Relaxed structures: Pm-3m YB6(110) on Cmc21 K2S3(100)

3 cells of YB6(110) on 1 of K2S3(100), with [1-11] along [001]; the film is strained by +3.8% and −1.4% in the plane and −1.3% along its normal. The learned potential PET-MAD placed the film on the substrate, for up to three pairs of terminations. DFT then relaxed up to 6 Å on each side of the interface, with the rest of the substrate held and the rest of the film rigid, and the same atoms of each slab alone.

The interface (72 B, 20 K, 30 S and 12 Y atoms), relaxed in r2SCAN+rVV10:
134
Lattice="7.3464 0 0 0 9.8714 0 0 0 43.2" pbc="T T F"
S 2.736 6.957 6.849
S 6.411 2.922 6.851
K 1.833 4.072 8.199
K 5.508 5.798 8.2
S 1.448 7.155 8.447
S 5.129 2.711 8.453
K 0.076 0.631 8.689
K 3.741 9.236 8.702
S 6.176 3.322 10.163
S 2.492 6.549 10.163
S 2.518 1.7 10.419
S 6.189 8.175 10.416
K 5.321 1.024 12.131
S 1.316 2.064 12.098
K 3.693 4.239 12.089
K 0.023 5.631 12.091
S 4.992 7.804 12.097
K 1.644 8.848 12.135
S 2.488 1.582 13.766
S 6.161 8.29 13.766
S 6.161 3.354 14.075
S 2.488 6.518 14.075
K 7.337 0.734 15.738
S 4.983 2.903 15.738
K 1.631 3.902 15.738
K 5.304 5.969 15.738
S 1.31 6.968 15.738
K 3.664 9.138 15.738
S 6.161 3.354 17.402
S 2.488 6.518 17.402
S 2.488 1.582 17.711
S 6.161 8.29 17.711
K 0.016 5.659 19.243
S 1.326 2.044 19.405
S 4.981 7.834 19.359
K 5.366 1.112 19.485
K 3.699 4.182 19.495
K 1.754 8.845 19.522
S 6.205 8.395 20.939
S 2.589 1.694 21.043
S 6.186 3.065 21.885
S 2.183 6.721 22.188
K 6.445 5.976 22.55
K 0.221 0.478 22.894
K 3.922 9.081 22.969
S 5.005 2.095 23.354
K 2.515 3.917 23.39
S 1.279 7.427 24.029
S 2.345 1.175 24.928
S 5.386 5.188 25.044
B 0.573 1.329 25.896
B 4.643 6.771 25.993
B 7.007 0.008 26.187
Y 5.016 2.531 26.218
B 5.644 8.029 26.245
Y 0.582 5.637 26.35
Y 2.747 8.808 26.424
B 2.043 3.513 26.526
B 0.543 2.837 26.612
B 3.02 4.676 26.558
B 2.072 1.826 26.793
B 3.232 6.289 26.763
B 4.632 5.171 26.858
B 7.111 8.415 26.919
B 5.576 9.522 26.939
B 3.065 1.228 28.033
B 7.016 3.438 27.957
B 5.664 4.592 28.032
B 4.564 0.297 28.051
B 2.298 6.843 28.076
B 0.78 7.792 28.059
Y 0.164 0.655 28.894
B 4.531 1.808 28.91
B 5.588 3.062 28.906
B 7.144 4.977 28.893
B 0.824 6.269 28.939
Y 5.271 7.304 28.907
B 2.188 8.33 28.985
B 3.175 9.623 28.981
Y 2.663 4.072 29.175
B 7.074 3.479 29.739
B 4.601 0.308 29.796
B 3.131 1.286 29.776
B 5.672 4.556 29.769
B 2.21 6.825 29.825
B 0.749 7.795 29.805
B 2.162 1.898 30.924
B 0.727 2.891 30.908
B 4.664 5.186 30.919
B 3.216 6.192 30.921
B 7.071 8.467 30.905
B 5.636 9.509 30.902
B 7.076 0.112 31.778
B 0.748 1.395 31.794
B 2.178 3.402 31.778
B 3.197 4.685 31.794
B 4.627 6.693 31.778
B 5.646 7.976 31.794
Y 5.377 2.44 31.94
Y 0.479 5.731 31.94
Y 2.928 9.021 31.94
B 2.192 1.907 32.648
B 4.641 5.198 32.648
B 7.089 8.488 32.648
B 0.759 2.908 32.655
B 3.207 6.199 32.655
B 5.656 9.489 32.655
B 3.245 1.293 33.747
B 5.694 4.584 33.747
B 0.796 7.874 33.747
B 4.663 0.296 33.761
B 7.112 3.586 33.761
B 2.214 6.877 33.761
B 4.67 1.797 34.618
B 5.684 3.089 34.628
B 7.119 5.087 34.618
B 0.786 6.38 34.628
B 2.222 8.377 34.618
B 3.235 9.67 34.628
Y 0.284 0.799 34.786
Y 2.733 4.089 34.786
Y 5.181 7.38 34.786
B 4.645 0.304 35.544
B 3.26 1.294 35.534
B 7.094 3.595 35.544
B 5.709 4.584 35.534
B 2.196 6.885 35.544
B 0.812 7.875 35.534
B 2.117 2.035 36.355
B 0.893 2.852 36.36
B 4.566 5.325 36.355
B 3.342 6.142 36.36
B 7.014 8.616 36.355
B 5.791 9.433 36.36

The slab of Cmc21 K2S3(100) alone (20 K and 30 S atoms), relaxed in r2SCAN+rVV10:
50
Lattice="7.3464 0 0 0 9.8714 0 0 0 32" pbc="T T F"
S 6.411 2.922 7.115
S 2.736 6.957 7.113
K 1.833 4.072 8.464
K 5.508 5.798 8.465
S 5.129 2.711 8.718
S 1.448 7.155 8.711
K 0.076 0.631 8.954
K 3.741 9.236 8.967
S 6.176 3.322 10.427
S 2.492 6.549 10.427
S 2.518 1.7 10.684
S 6.189 8.175 10.68
K 5.321 1.024 12.396
S 1.316 2.064 12.363
K 3.693 4.239 12.354
K 0.023 5.631 12.355
S 4.992 7.804 12.361
K 1.644 8.848 12.399
S 2.488 1.582 14.03
S 6.161 8.29 14.03
S 6.161 3.354 14.339
S 2.488 6.518 14.339
K 7.337 0.734 16.003
S 4.983 2.903 16.003
K 1.631 3.902 16.003
K 5.304 5.969 16.003
S 1.31 6.968 16.003
K 3.664 9.138 16.003
S 6.161 3.354 17.666
S 2.488 6.518 17.666
S 2.488 1.582 17.976
S 6.161 8.29 17.976
K 5.311 1.03 19.615
S 1.302 2.053 19.639
S 4.974 7.817 19.638
K 1.637 8.84 19.613
K 3.679 4.23 19.655
K 0.006 5.641 19.655
S 2.531 1.686 21.307
S 6.202 8.181 21.307
S 6.183 3.354 21.558
S 2.508 6.518 21.559
K 0.074 0.664 23.028
K 3.744 9.196 23.032
S 5.12 2.721 23.26
S 1.442 7.145 23.261
K 1.821 4.078 23.546
K 5.495 5.791 23.552
S 6.398 2.944 24.865
S 2.716 6.918 24.867

The strained slab of Pm-3m YB6(110) alone (72 B and 12 Y atoms), relaxed in r2SCAN+rVV10:
84
Lattice="7.3464 0 0 0 9.8714 0 0 0 24" pbc="T T F"
B 0.731 1.27 6.718
B 4.707 6.841 6.729
B 7.022 0.038 6.806
B 5.7 8.118 6.832
B 2.242 3.435 7.085
B 3.193 4.672 7.084
Y 0.558 5.535 7.146
Y 4.885 2.574 7.154
Y 2.81 8.976 7.183
B 2.185 1.776 7.398
B 0.682 2.834 7.378
B 4.753 5.279 7.366
B 3.247 6.33 7.405
B 7.114 8.449 7.624
B 5.625 9.588 7.619
B 3.128 1.262 8.732
B 7.096 3.483 8.666
B 5.688 4.648 8.658
B 2.299 6.878 8.728
B 4.642 0.314 8.777
B 0.787 7.849 8.754
Y 0.056 0.758 9.524
Y 5.379 7.361 9.518
B 4.582 1.839 9.63
B 5.621 3.119 9.582
B 7.16 5.03 9.572
B 0.84 6.322 9.618
B 2.218 8.364 9.658
B 3.219 9.657 9.674
Y 2.697 4.08 9.777
B 7.088 3.548 10.447
B 5.691 4.615 10.441
B 4.64 0.338 10.511
B 3.173 1.305 10.486
B 2.242 6.858 10.486
B 0.786 7.837 10.494
B 2.184 1.938 11.597
B 0.751 2.936 11.59
B 4.684 5.236 11.587
B 3.244 6.23 11.594
B 7.105 8.507 11.588
B 5.675 9.539 11.591
B 7.105 0.152 12.454
B 0.777 1.435 12.47
B 2.208 3.442 12.454
B 3.226 4.725 12.47
B 4.656 6.733 12.454
B 5.675 8.015 12.47
Y 5.406 2.48 12.616
Y 0.508 5.77 12.616
Y 2.957 9.061 12.616
B 2.221 1.947 13.324
B 0.788 2.948 13.331
B 4.67 5.237 13.324
B 3.236 6.239 13.331
B 7.119 8.528 13.324
B 5.685 9.529 13.331
B 4.692 0.336 14.437
B 3.274 1.333 14.423
B 7.141 3.626 14.437
B 5.723 4.623 14.423
B 2.243 6.917 14.437
B 0.825 7.914 14.423
B 4.7 1.836 15.294
B 5.713 3.129 15.304
B 7.148 5.127 15.294
B 0.815 6.419 15.304
B 2.251 8.417 15.294
B 3.264 9.71 15.304
Y 0.313 0.838 15.462
Y 2.762 4.129 15.462
Y 5.211 7.419 15.462
B 4.674 0.344 16.221
B 3.29 1.333 16.21
B 7.123 3.634 16.221
B 5.739 4.624 16.21
B 2.225 6.925 16.221
B 0.841 7.914 16.21
B 2.146 2.074 17.03
B 0.923 2.892 17.036
B 4.595 5.365 17.03
B 3.372 6.182 17.036
B 7.043 8.655 17.03
B 5.82 9.473 17.036

The interface (72 B, 20 K, 30 S and 12 Y atoms), relaxed in r2SCAN+rVV10:
134
Lattice="7.3464 0 0 0 9.8714 0 0 0 43.2" pbc="T T F"
S 2.736 6.957 6.949
S 6.411 2.922 6.951
K 1.833 4.072 8.3
K 5.508 5.798 8.3
S 1.448 7.155 8.547
S 5.129 2.711 8.553
K 0.076 0.631 8.79
K 3.741 9.236 8.802
S 6.176 3.322 10.263
S 2.492 6.549 10.263
S 2.518 1.7 10.52
S 6.189 8.175 10.516
K 5.321 1.024 12.231
S 1.316 2.064 12.198
K 3.693 4.239 12.189
K 0.023 5.631 12.191
S 4.992 7.804 12.197
K 1.644 8.848 12.235
S 2.488 1.582 13.866
S 6.161 8.29 13.866
S 6.161 3.354 14.175
S 2.488 6.518 14.175
K 7.337 0.734 15.839
S 4.983 2.903 15.839
K 1.631 3.902 15.839
K 5.304 5.969 15.839
S 1.31 6.968 15.839
K 3.664 9.138 15.839
S 6.161 3.354 17.502
S 2.488 6.518 17.502
S 2.488 1.582 17.811
S 6.161 8.29 17.811
K 3.683 4.229 19.387
K 1.619 8.894 19.389
S 1.304 2.094 19.485
S 5.001 7.771 19.459
K 5.319 1.017 19.61
K 0.095 5.528 19.647
S 6.218 8.023 21.108
S 2.52 1.82 21.17
S 2.611 6.712 21.345
S 6.134 3.347 21.415
K 0.504 0.031 22.923
S 5.552 2.127 22.995
K 3.996 4.727 23.146
K 3.99 9.097 23.088
S 1.759 6.922 23.229
K 0.361 4.141 23.881
S 5.992 6.915 24.45
S 2.752 2.24 24.816
B 4.893 6.756 25.927
B 4.01 2.879 26.004
B 2.65 3.682 26.001
B 6.221 5.891 25.981
B 1.358 9.292 26.046
B 0.148 0.267 26.051
B 6.408 1.069 26.894
B 5.072 2.127 26.943
B 1.519 4.394 26.912
B 0.067 5.319 26.927
B 3.917 7.607 26.894
B 2.54 8.624 26.888
Y 1.896 1.439 27.666
B 3.981 9.146 27.731
B 4.981 0.592 27.764
B 6.478 2.544 27.83
B 0.129 3.84 27.822
Y 4.368 4.86 27.78
B 1.502 5.879 27.786
B 2.522 7.159 27.813
Y 6.879 8.208 27.763
B 6.411 1.051 28.685
B 5.019 2.085 28.694
B 1.542 4.391 28.68
B 0.097 5.348 28.685
B 3.975 7.655 28.669
B 2.565 8.663 28.669
B 0.1 0.422 29.791
B 3.987 2.733 29.794
B 2.567 3.746 29.791
B 6.428 6.006 29.797
B 5.006 7.025 29.788
B 1.545 9.311 29.787
B 1.532 0.949 30.664
B 2.553 2.236 30.652
Y 6.991 3.188 30.704
B 3.985 4.239 30.683
B 5 5.523 30.671
Y 2.058 6.524 30.71
B 6.435 7.523 30.666
B 0.112 8.803 30.668
Y 4.499 9.795 30.676
B 0.098 0.445 31.536
B 3.982 2.738 31.536
B 2.547 3.735 31.536
B 6.431 6.029 31.536
B 4.996 7.026 31.536
B 1.534 9.319 31.536
B 6.42 1.064 32.641
B 4.976 2.081 32.648
B 1.522 4.354 32.641
B 0.079 5.371 32.648
B 3.971 7.645 32.641
B 2.528 8.662 32.648
B 4.981 0.553 33.465
Y 2.316 1.578 33.506
B 6.409 2.558 33.486
B 0.084 3.843 33.465
Y 4.765 4.868 33.506
B 1.511 5.849 33.486
B 2.533 7.134 33.465
Y 7.214 8.159 33.506
B 3.96 9.139 33.486
B 6.423 1.035 34.378
B 4.964 2.066 34.414
B 1.525 4.325 34.378
B 0.067 5.357 34.414
B 3.974 7.616 34.378
B 2.516 8.647 34.414
B 0.019 0.413 35.614
B 3.951 2.632 35.615
B 2.468 3.703 35.614
B 6.4 5.923 35.615
B 4.916 6.994 35.614
B 1.502 9.213 35.615
Y 7.077 3.116 35.911
Y 2.179 6.407 35.911
Y 4.628 9.697 35.911
B 1.496 0.94 36.127
B 2.483 2.106 36.145
B 3.945 4.23 36.127
B 4.931 5.396 36.145
B 6.394 7.52 36.127
B 0.034 8.687 36.145

The strained slab of Pm-3m YB6(110) alone (72 B and 12 Y atoms), relaxed in r2SCAN+rVV10:
84
Lattice="7.3464 0 0 0 9.8714 0 0 0 24" pbc="T T F"
B 0.147 0.428 6.924
B 3.836 2.888 6.925
B 2.596 3.718 6.924
B 6.284 6.179 6.925
B 5.045 7.008 6.924
B 1.386 9.469 6.925
B 6.364 1.149 7.779
B 4.955 2.153 7.781
B 1.466 4.439 7.779
B 0.058 5.443 7.781
B 3.915 7.73 7.779
B 2.507 8.733 7.781
Y 1.999 1.662 8.526
Y 4.446 4.953 8.526
Y 6.892 8.244 8.526
B 4.939 0.649 8.687
B 6.378 2.648 8.687
B 0.042 3.939 8.687
B 1.481 5.938 8.687
B 2.49 7.23 8.687
B 3.929 9.229 8.687
B 6.377 1.141 9.548
B 4.941 2.154 9.549
B 1.479 4.431 9.548
B 0.043 5.444 9.549
B 3.928 7.722 9.547
B 2.492 8.735 9.549
B 0.044 0.503 10.675
B 3.924 2.789 10.675
B 2.493 3.793 10.675
B 6.373 6.08 10.675
B 4.942 7.084 10.675
B 1.475 9.37 10.675
B 2.494 2.29 11.544
Y 6.841 3.26 11.514
B 4.942 5.58 11.544
Y 1.943 6.551 11.514
B 0.045 8.87 11.544
Y 4.391 9.842 11.514
B 1.473 1.005 11.552
B 3.921 4.296 11.552
B 6.37 7.586 11.552
B 0.036 0.502 12.417
B 3.92 2.795 12.417
B 2.484 3.792 12.417
B 6.368 6.085 12.417
B 4.933 7.083 12.417
B 1.471 9.376 12.417
B 6.357 1.121 13.522
B 4.914 2.138 13.529
B 1.459 4.411 13.522
B 0.016 5.428 13.529
B 3.908 7.702 13.522
B 2.465 8.719 13.529
B 4.919 0.61 14.347
B 0.021 3.9 14.347
B 2.47 7.191 14.347
Y 2.253 1.635 14.387
B 6.346 2.615 14.368
Y 4.702 4.925 14.387
B 1.448 5.906 14.368
Y 7.151 8.216 14.387
B 3.897 9.196 14.368
B 6.36 1.092 15.259
B 4.902 2.123 15.295
B 1.462 4.382 15.259
B 0.004 5.414 15.295
B 3.911 7.673 15.259
B 2.453 8.704 15.295
B 7.302 0.47 16.495
B 3.888 2.689 16.496
B 2.405 3.76 16.495
B 6.337 5.98 16.496
B 4.854 7.051 16.495
B 1.44 9.27 16.496
Y 7.014 3.173 16.792
Y 2.116 6.464 16.792
Y 4.565 9.754 16.792
B 1.433 0.997 17.008
B 2.42 2.163 17.026
B 3.882 4.287 17.008
B 4.869 5.453 17.026
B 6.331 7.577 17.008
B 7.317 8.743 17.026
